Relaxed structures: Pm-3m LaPd3(100) on P21/c Ag2SiS3(001)

5 cells of LaPd3(100) on 2 of Ag2SiS3(001), with [02-1] along [110]; the film is strained by −0.1% and −0.4% in the plane and +0.3% along its normal. The learned potential PET-MAD placed the film on the substrate, for up to three pairs of terminations. DFT then relaxed up to 6 Å on each side of the interface, with the rest of the substrate held and the rest of the film rigid, and the same atoms of each slab alone.

The interface (32 Ag, 15 La, 45 Pd, 48 S and 16 Si atoms), relaxed in r2SCAN+rVV10:
156
Lattice="6.5875 6.6115 0 -6.5875 6.6115 0 0 0 48" pbc="T T F"
Ag -2.285 3.221 7.038
Ag -2.285 9.833 7.038
S -0.425 1.69 7.198
S -4.018 4.848 7.173
S 2.569 4.848 7.173
S -0.425 8.301 7.198
Ag 0.416 3.919 8.04
Ag 0.416 10.531 8.04
S -3.489 7.799 8.83
S 3.099 7.799 8.83
Si -3.353 5.642 8.992
Si 3.235 5.642 8.992
Si -1.311 7.685 8.996
Si 5.276 7.685 8.996
S -1.199 5.536 9.266
S 5.388 5.536 9.266
Ag 1.721 2.577 10.413
Ag 1.721 9.189 10.413
S -4.321 4.996 10.747
S 2.267 4.996 10.747
S -0.692 2.011 10.768
S -0.692 8.623 10.768
Ag -2.392 3.529 11.905
Ag -5.782 6.835 11.936
Ag 0.806 6.835 11.936
Ag -2.392 10.14 11.905
S -3.848 8.288 13.033
S 2.739 8.288 13.033
S -0.908 5.317 13.084
S -0.908 11.929 13.084
Ag -3.317 5.88 13.564
Ag 3.27 5.88 13.564
S -0.403 2.176 14.525
S -0.403 8.787 14.525
Si 1.756 2.28 14.784
Si -0.293 4.332 14.822
Si 1.756 8.891 14.784
Si -0.293 10.943 14.822
S 1.866 4.436 15.081
S 1.866 11.047 15.081
Ag -1.807 7.343 16.041
Ag 4.781 7.343 16.041
S -4.216 7.906 16.521
S 2.371 7.906 16.521
S -1.276 4.935 16.573
S -1.276 11.547 16.573
Ag -2.732 3.083 17.701
Ag -5.93 6.388 17.67
Ag 0.658 6.388 17.67
Ag -2.732 9.694 17.701
S -0.799 1.629 18.797
S -4.446 4.6 18.849
S 2.142 4.6 18.849
S -0.798 8.241 18.797
Ag -0.268 4.037 19.329
Ag -0.268 10.649 19.329
S -3.94 7.742 20.289
S 2.647 7.742 20.289
Si -1.782 7.638 20.549
Si 4.806 7.638 20.549
Si -3.831 5.585 20.586
Si 2.757 5.585 20.586
S -1.672 5.482 20.845
S 4.916 5.482 20.845
Ag 1.243 2.574 21.806
Ag 1.243 9.186 21.806
S -1.167 2.011 22.286
S -4.814 4.982 22.337
S 1.774 4.982 22.337
S -1.167 8.623 22.286
Ag -2.88 3.529 23.434
Ag -2.88 10.14 23.434
Ag -6.27 6.835 23.465
Ag 0.318 6.835 23.465
S 5.153 5.326 24.402
S 2.374 8.209 24.368
S -1.436 5.181 24.811
Ag -3.803 6.073 24.837
S -4.3 8.527 24.923
Ag 2.855 5.902 25.356
S -0.73 8.662 25.82
Si 1.437 8.89 26.106
Si -0.822 10.841 26.055
S 1.345 11.094 26.28
S -0.709 2.124 26.623
Si 1.411 2.592 26.734
Si -0.922 4.296 26.667
S 1.203 4.753 26.931
Ag -2.569 7.094 27.251
S 4.563 4.651 27.671
S 2.275 8.023 27.795
S -2.066 4.805 28.383
Ag 4.674 7.101 28.397
Ag -5.449 5.678 28.538
Ag -0.492 8.503 28.481
S -4.253 8.621 28.542
La 1.297 5.907 30.27
La 2.534 9.639 30.346
La -1.346 11.065 30.543
La -0.001 1.729 30.565
La -2.703 7.008 30.618
Pd 2.574 3.16 30.747
Pd -1.311 4.412 30.691
Pd 3.867 7.081 30.962
Pd -0.062 8.366 31.022
Pd -5.313 5.708 31.113
Pd 0.6 3.795 32.609
Pd -2.021 2.508 32.685
Pd -3.273 5.02 32.731
Pd 3.177 5.04 32.671
Pd -0.699 6.311 32.699
Pd 1.928 7.712 32.734
Pd -2.094 9.06 32.744
Pd 5.827 6.43 32.802
Pd -4.663 7.814 32.753
Pd 0.61 10.324 32.796
La -0.072 1.802 34.828
Pd 2.559 3.104 34.837
Pd -1.364 4.42 34.832
La 1.26 5.737 34.802
Pd -5.327 5.758 34.777
La -2.694 7.054 34.834
Pd 3.886 7.064 34.809
Pd -0.078 8.366 34.801
La 2.579 9.699 34.835
La -1.392 11.028 34.839
Pd -2.039 2.436 36.881
Pd 0.595 3.759 36.881
Pd -3.357 5.081 36.881
Pd 3.231 5.081 36.881
Pd -0.722 6.403 36.881
Pd 5.865 6.403 36.881
Pd -4.674 7.726 36.881
Pd 1.913 7.726 36.881
Pd -2.04 9.048 36.881
Pd 0.596 10.37 36.881
Pd 2.57 3.099 38.944
Pd -1.383 4.421 38.944
Pd -5.335 5.743 38.944
Pd 3.888 7.066 38.944
Pd -0.065 8.388 38.944
La -0.063 1.776 39.045
La 1.255 5.743 39.045
La -2.698 7.065 39.045
La 2.572 9.71 39.045
La -1.381 11.032 39.045
Pd -2.044 2.436 40.972
Pd 0.59 3.761 40.971
Pd -3.362 5.083 40.971
Pd 3.226 5.08 40.972
Pd -0.726 6.403 40.972
Pd 5.86 6.406 40.971
Pd -4.679 7.725 40.972
Pd 1.908 7.728 40.971
Pd -2.045 9.05 40.971
Pd 0.591 10.37 40.972

The strained slab of Pm-3m LaPd3(100) alone (15 La and 45 Pd atoms), relaxed in r2SCAN+rVV10:
60
Lattice="6.5875 6.6115 0 -6.5875 6.6115 0 0 0 24" pbc="T T F"
La -0.068 1.799 6.798
La 1.249 5.766 6.797
La -2.703 7.089 6.798
La 2.567 9.733 6.798
La -1.386 11.056 6.798
Pd 2.569 3.119 7.162
Pd -1.383 4.441 7.162
Pd -5.336 5.764 7.162
Pd 3.887 7.085 7.162
Pd -0.066 8.408 7.162
Pd -2.042 2.458 8.988
Pd 0.593 3.78 8.99
Pd -3.36 5.102 8.989
Pd 3.228 5.102 8.988
Pd -0.725 6.425 8.988
Pd 5.863 6.425 8.99
Pd -4.677 7.747 8.988
Pd 1.911 7.747 8.99
Pd -2.042 9.069 8.99
Pd 0.593 10.391 8.988
La -0.066 1.796 11.11
Pd 2.569 3.118 11.08
Pd -1.384 4.441 11.08
Pd -5.336 5.763 11.08
La 1.252 5.763 11.11
La -2.701 7.085 11.11
Pd 3.887 7.085 11.08
Pd -0.066 8.408 11.08
La 2.569 9.73 11.11
La -1.383 11.052 11.11
Pd -2.042 2.457 13.155
Pd 0.593 3.78 13.155
Pd -3.36 5.102 13.155
Pd 3.228 5.102 13.155
Pd -0.724 6.424 13.155
Pd 5.863 6.424 13.155
Pd -4.677 7.747 13.155
Pd 1.91 7.746 13.155
Pd -2.042 9.069 13.155
Pd 0.593 10.391 13.155
Pd 2.568 3.119 15.219
Pd -1.385 4.442 15.219
Pd -5.337 5.764 15.219
Pd 3.885 7.086 15.219
Pd -0.067 8.409 15.219
La -0.065 1.797 15.319
La 1.252 5.764 15.319
La -2.7 7.086 15.319
La 2.57 9.731 15.319
La -1.383 11.053 15.319
Pd -2.046 2.457 17.247
Pd 0.588 3.782 17.245
Pd -3.365 5.104 17.245
Pd 3.224 5.101 17.247
Pd -0.729 6.424 17.247
Pd 5.858 6.426 17.245
Pd -4.681 7.746 17.247
Pd 1.905 7.749 17.245
Pd -2.047 9.071 17.245
Pd 0.589 10.39 17.247

The interface (32 Ag, 15 La, 45 Pd, 48 S and 16 Si atoms), relaxed in r2SCAN+rVV10:
156
Lattice="6.5875 6.6115 0 -6.5875 6.6115 0 0 0 48" pbc="T T F"
Ag -5.535 6.537 7.043
Ag 1.052 6.537 7.043
S -0.57 1.668 7.119
S -0.57 8.28 7.119
S -4.018 4.672 7.263
S 2.569 4.672 7.263
Ag 0.326 3.821 8.05
Ag 0.326 10.433 8.05
S -3.502 7.777 8.825
S 3.085 7.777 8.825
Si -3.387 5.605 9.03
Si 3.2 5.605 9.03
Si -1.341 7.645 8.96
Si 5.247 7.645 8.96
S -1.24 5.491 9.272
S 5.347 5.491 9.272
Ag 1.731 2.574 10.415
Ag 1.731 9.185 10.415
S -0.695 2.005 10.709
S -0.695 8.616 10.709
S -4.335 4.991 10.803
S 2.252 4.991 10.803
Ag -2.392 3.529 11.902
Ag -5.782 6.835 11.933
Ag 0.806 6.835 11.933
Ag -2.392 10.14 11.902
S -3.848 8.288 13.029
S 2.739 8.288 13.029
S -0.908 5.317 13.081
S -0.908 11.929 13.081
Ag -3.317 5.88 13.561
Ag 3.27 5.88 13.561
S -0.403 2.176 14.521
S -0.403 8.787 14.521
Si 1.756 2.28 14.781
Si -0.293 4.332 14.818
Si 1.756 8.891 14.781
Si -0.293 10.943 14.818
S 1.866 4.436 15.077
S 1.866 11.047 15.077
Ag -1.807 7.343 16.038
Ag 4.781 7.343 16.038
S -4.216 7.906 16.518
S 2.371 7.906 16.518
S -1.276 4.935 16.57
S -1.276 11.547 16.57
Ag -2.732 3.083 17.697
Ag -5.93 6.388 17.666
Ag 0.658 6.388 17.666
Ag -2.732 9.694 17.697
S -0.799 1.629 18.793
S -4.446 4.6 18.845
S 2.142 4.6 18.845
S -0.798 8.241 18.793
Ag -0.268 4.037 19.325
Ag -0.268 10.649 19.325
S -3.94 7.742 20.286
S 2.647 7.742 20.286
Si -1.782 7.638 20.545
Si 4.806 7.638 20.545
Si -3.831 5.585 20.582
Si 2.757 5.585 20.582
S -1.672 5.482 20.842
S 4.916 5.482 20.842
Ag 1.243 2.574 21.802
Ag 1.243 9.186 21.802
S -1.167 2.011 22.282
S -4.814 4.982 22.334
S 1.774 4.982 22.334
S -1.167 8.623 22.282
Ag -2.88 3.529 23.43
Ag -2.88 10.14 23.43
Ag -6.27 6.835 23.461
Ag 0.318 6.835 23.461
S -1.482 5.427 24.42
S -4.326 8.237 24.352
Ag 2.957 5.906 24.84
S 2.071 8.25 24.799
S -1.192 11.929 24.907
Ag -3.782 5.929 25.366
S -1.024 2.314 25.817
Si 1.154 2.234 26.016
Si -0.806 4.484 26.139
S 1.402 4.397 26.265
S -0.981 8.961 26.627
Si 1.188 8.752 26.664
Si -0.514 11.085 26.73
S 1.645 10.874 26.929
Ag 3.994 7.109 27.252
S -4.971 7.634 27.616
S -1.663 5.289 27.85
S 1.704 7.598 28.371
Ag -2.535 7.7 28.398
Ag -1.166 2.548 28.488
Ag 2.534 4.227 28.535
S -1.084 12.016 28.535
La -3.777 4.343 30.272
La -0.057 5.589 30.375
La 1.371 1.685 30.522
La 3.905 6.948 30.617
La -1.36 9.665 30.555
Pd 1.315 8.343 30.687
Pd 0.075 12.242 30.738
Pd -1.327 2.978 31.029
Pd -2.611 6.929 30.968
Pd 2.614 4.32 31.108
Pd 0.702 10.262 32.602
Pd -0.634 0.942 32.74
Pd -1.983 4.978 32.732
Pd -4.646 6.233 32.67
Pd 1.929 6.369 32.73
Pd -0.578 7.638 32.689
Pd 3.207 8.951 32.701
Pd 0.629 3.649 32.797
Pd 4.709 4.981 32.751
Pd -3.262 8.896 32.798
La 1.324 1.647 34.838
Pd -1.33 2.967 34.798
La -3.95 4.31 34.8
Pd 2.659 4.311 34.777
La -0.001 5.633 34.834
Pd -2.626 6.945 34.804
La 3.952 6.953 34.834
Pd 1.326 8.287 34.831
La -1.284 9.586 34.825
Pd 0.015 12.226 34.836
Pd -0.65 0.998 36.879
Pd 0.668 3.643 36.879
Pd -1.968 4.965 36.879
Pd 4.62 4.965 36.879
Pd -4.602 6.288 36.879
Pd 1.985 6.288 36.879
Pd -0.65 7.61 36.879
Pd -3.285 8.932 36.879
Pd 3.303 8.932 36.879
Pd 0.667 10.255 36.879
Pd -1.307 2.983 38.942
Pd 2.645 4.305 38.942
Pd -2.624 6.95 38.942
Pd 1.328 8.272 38.942
Pd 0.011 12.239 38.942
La 1.326 1.66 39.043
La -3.944 4.305 39.043
La 0.008 5.627 39.043
La 3.961 6.95 39.043
La -1.309 9.594 39.043
Pd -0.646 0.998 40.97
Pd 0.673 3.645 40.968
Pd -1.963 4.965 40.97
Pd 4.625 4.968 40.968
Pd -4.597 6.29 40.968
Pd 1.989 6.287 40.97
Pd -0.645 7.612 40.968
Pd -3.281 8.932 40.97
Pd 3.308 8.935 40.968
Pd 0.672 10.254 40.97

The interface (32 Ag, 15 La, 45 Pd, 48 S and 16 Si atoms), relaxed in r2SCAN+rVV10:
156
Lattice="6.5875 6.6115 0 -6.5875 6.6115 0 0 0 48" pbc="T T F"
Ag -5.535 6.537 7.221
Ag 1.052 6.537 7.221
S -0.57 1.668 7.297
S -0.57 8.28 7.297
S -4.018 4.672 7.441
S 2.569 4.672 7.441
Ag 0.326 3.821 8.228
Ag 0.326 10.433 8.228
S -3.502 7.777 9.003
S 3.085 7.777 9.003
Si -1.341 7.645 9.138
Si 5.247 7.645 9.138
Si -3.387 5.605 9.208
Si 3.2 5.605 9.208
S -1.24 5.491 9.45
S 5.347 5.491 9.45
Ag 1.731 2.574 10.593
Ag 1.731 9.185 10.593
S -0.695 2.005 10.887
S -0.695 8.616 10.887
S -4.335 4.991 10.982
S 2.252 4.991 10.982
Ag -2.392 3.529 12.08
Ag -5.782 6.835 12.111
Ag 0.806 6.835 12.111
Ag -2.392 10.14 12.08
S -3.848 8.288 13.207
S 2.739 8.288 13.207
S -0.908 5.317 13.259
S -0.908 11.929 13.259
Ag -3.317 5.88 13.739
Ag 3.27 5.88 13.739
S -0.403 2.176 14.699
S -0.403 8.787 14.699
Si 1.756 2.28 14.959
Si -0.293 4.332 14.996
Si 1.756 8.891 14.959
Si -0.293 10.943 14.996
S 1.866 4.436 15.256
S 1.866 11.047 15.256
Ag -1.807 7.343 16.216
Ag 4.781 7.343 16.216
S -1.276 4.935 16.748
S -4.216 7.906 16.696
S 2.371 7.906 16.696
S -1.276 11.547 16.748
Ag -5.93 6.388 17.844
Ag 0.658 6.388 17.844
Ag -2.732 3.083 17.875
Ag -2.732 9.694 17.875
S -0.799 1.629 18.971
S -4.446 4.6 19.023
S 2.142 4.6 19.023
S -0.798 8.241 18.971
Ag -0.268 4.037 19.503
Ag -0.268 10.649 19.503
S -3.94 7.742 20.464
S 2.647 7.742 20.464
Si -1.782 7.638 20.723
Si 4.806 7.638 20.723
Si -3.831 5.585 20.761
Si 2.757 5.585 20.761
S -1.672 5.482 21.02
S 4.916 5.482 21.02
Ag 1.243 2.574 21.98
Ag 1.243 9.186 21.98
S -1.167 2.011 22.46
S -4.814 4.982 22.512
S 1.774 4.982 22.512
S -1.167 8.623 22.46
Ag -2.88 3.529 23.608
Ag -6.27 6.835 23.639
Ag 0.318 6.835 23.639
Ag -2.88 10.14 23.608
S 2.3 8.148 24.597
S -4.407 8.315 24.608
S 5.236 5.397 24.871
S -1.223 5.373 25.046
Ag -3.605 6.004 25.12
Ag 2.826 5.795 25.324
S -0.964 8.866 26.157
Si 1.21 8.718 26.29
S -0.877 2.294 26.417
S 1.562 10.878 26.393
Si 1.31 2.172 26.466
Si -0.625 10.985 26.536
Si -0.498 4.41 26.755
S 1.669 4.271 26.913
S -4.628 7.417 27.902
S 1.695 7.543 27.947
Ag -2.185 8.134 28.319
Ag 4.165 8.111 28.297
Ag -3.774 4.106 28.518
S -1.109 11.685 28.472
S -1.057 5.144 28.715
Ag 3.543 3.778 29.615
Pd -0.125 7.095 29.821
Pd -0.304 9.839 29.856
Pd -5.494 5.569 30.031
Pd -4.579 8.278 30.122
Pd -1.756 3.441 30.233
Pd 0.95 4.525 30.152
Pd -2.785 6.122 30.197
Pd 2.153 8.708 30.243
Pd -0.616 0.991 30.261
Pd 3.475 6.319 30.311
La -2.293 8.202 32.062
La -1.019 12.013 32.054
La -3.745 4.174 32.21
La 1.538 6.741 32.249
La 0.252 2.79 32.29
Pd 2.864 4.125 32.319
Pd 4.171 8.153 32.345
Pd -1.064 5.471 32.368
Pd -4.937 6.813 32.463
Pd 0.313 9.391 32.468
Pd 3.587 6.101 34.327
Pd -1.712 10.097 34.313
Pd -0.409 0.805 34.355
Pd -1.716 3.486 34.368
Pd 0.929 4.793 34.382
Pd -2.988 6.141 34.358
Pd -0.411 7.438 34.367
Pd -4.296 8.777 34.365
Pd 2.266 8.755 34.395
Pd 0.918 11.422 34.369
La 0.275 2.812 36.419
La -3.678 4.135 36.419
Pd 2.912 4.136 36.436
Pd -1.041 5.458 36.436
Pd -4.993 6.781 36.436
La 1.592 6.779 36.419
La -2.361 8.102 36.419
Pd 4.229 8.103 36.436
Pd 0.277 9.425 36.436
La -1.043 12.069 36.419
Pd -0.378 0.828 38.553
Pd -1.697 3.474 38.556
Pd 0.939 4.795 38.553
Pd -3.013 6.117 38.553
Pd 3.573 6.118 38.556
Pd -0.38 7.441 38.556
Pd -4.332 8.763 38.556
Pd 2.257 8.762 38.553
Pd -1.696 10.084 38.553
Pd 0.938 11.408 38.556
Pd 2.914 4.136 40.382
Pd -1.038 5.458 40.382
Pd -4.991 6.78 40.382
Pd 4.232 8.103 40.382
Pd 0.279 9.425 40.382
La 0.277 2.818 40.766
La -3.676 4.14 40.766
La 1.594 6.785 40.766
La -2.358 8.107 40.766
La -1.041 12.074 40.766

The strained slab of Pm-3m LaPd3(100) alone (15 La and 45 Pd atoms), relaxed in r2SCAN+rVV10:
60
Lattice="6.5875 6.6115 0 -6.5875 6.6115 0 0 0 24" pbc="T T F"
Pd -0.277 0.813 6.755
Pd -1.594 3.456 6.753
Pd 1.041 4.78 6.755
Pd -2.912 6.102 6.755
Pd 3.676 6.101 6.753
Pd -0.276 7.423 6.753
Pd -4.229 8.745 6.753
Pd 2.358 8.747 6.755
Pd -1.594 10.069 6.755
Pd 1.041 11.39 6.753
La 0.385 2.795 8.68
La -3.567 4.117 8.68
La 1.703 6.761 8.68
La -2.25 8.084 8.68
La -0.932 12.051 8.68
Pd 3.019 4.118 8.781
Pd -0.933 5.44 8.781
Pd -4.886 6.763 8.781
Pd 4.337 8.085 8.781
Pd 0.385 9.407 8.781
Pd -0.271 0.811 10.844
Pd -1.589 3.456 10.843
Pd 1.046 4.778 10.844
Pd -2.906 6.1 10.844
Pd 3.681 6.101 10.843
Pd -0.272 7.423 10.843
Pd -4.224 8.745 10.843
Pd 2.364 8.745 10.844
Pd -1.589 10.067 10.844
Pd 1.046 11.39 10.843
La 0.387 2.794 12.9
La -3.566 4.116 12.9
Pd 3.024 4.117 12.917
Pd -0.928 5.439 12.917
Pd -4.881 6.762 12.917
La 1.704 6.761 12.9
La -2.248 8.083 12.9
Pd 4.342 8.084 12.917
Pd 0.389 9.406 12.917
La -0.931 12.05 12.9
Pd -0.266 0.809 15.035
Pd -1.585 3.455 15.037
Pd 1.052 4.776 15.035
Pd -2.901 6.098 15.035
Pd 3.685 6.1 15.037
Pd -0.267 7.422 15.037
Pd -4.22 8.744 15.037
Pd 2.369 8.743 15.035
Pd -1.583 10.065 15.035
Pd 1.05 11.389 15.037
Pd 3.027 4.117 16.863
Pd -0.926 5.439 16.863
Pd -4.878 6.762 16.863
Pd 4.344 8.084 16.863
Pd 0.392 9.406 16.863
La 0.389 2.799 17.247
La -3.564 4.122 17.247
La 1.706 6.766 17.247
La -2.246 8.088 17.247
La -0.929 12.055 17.247
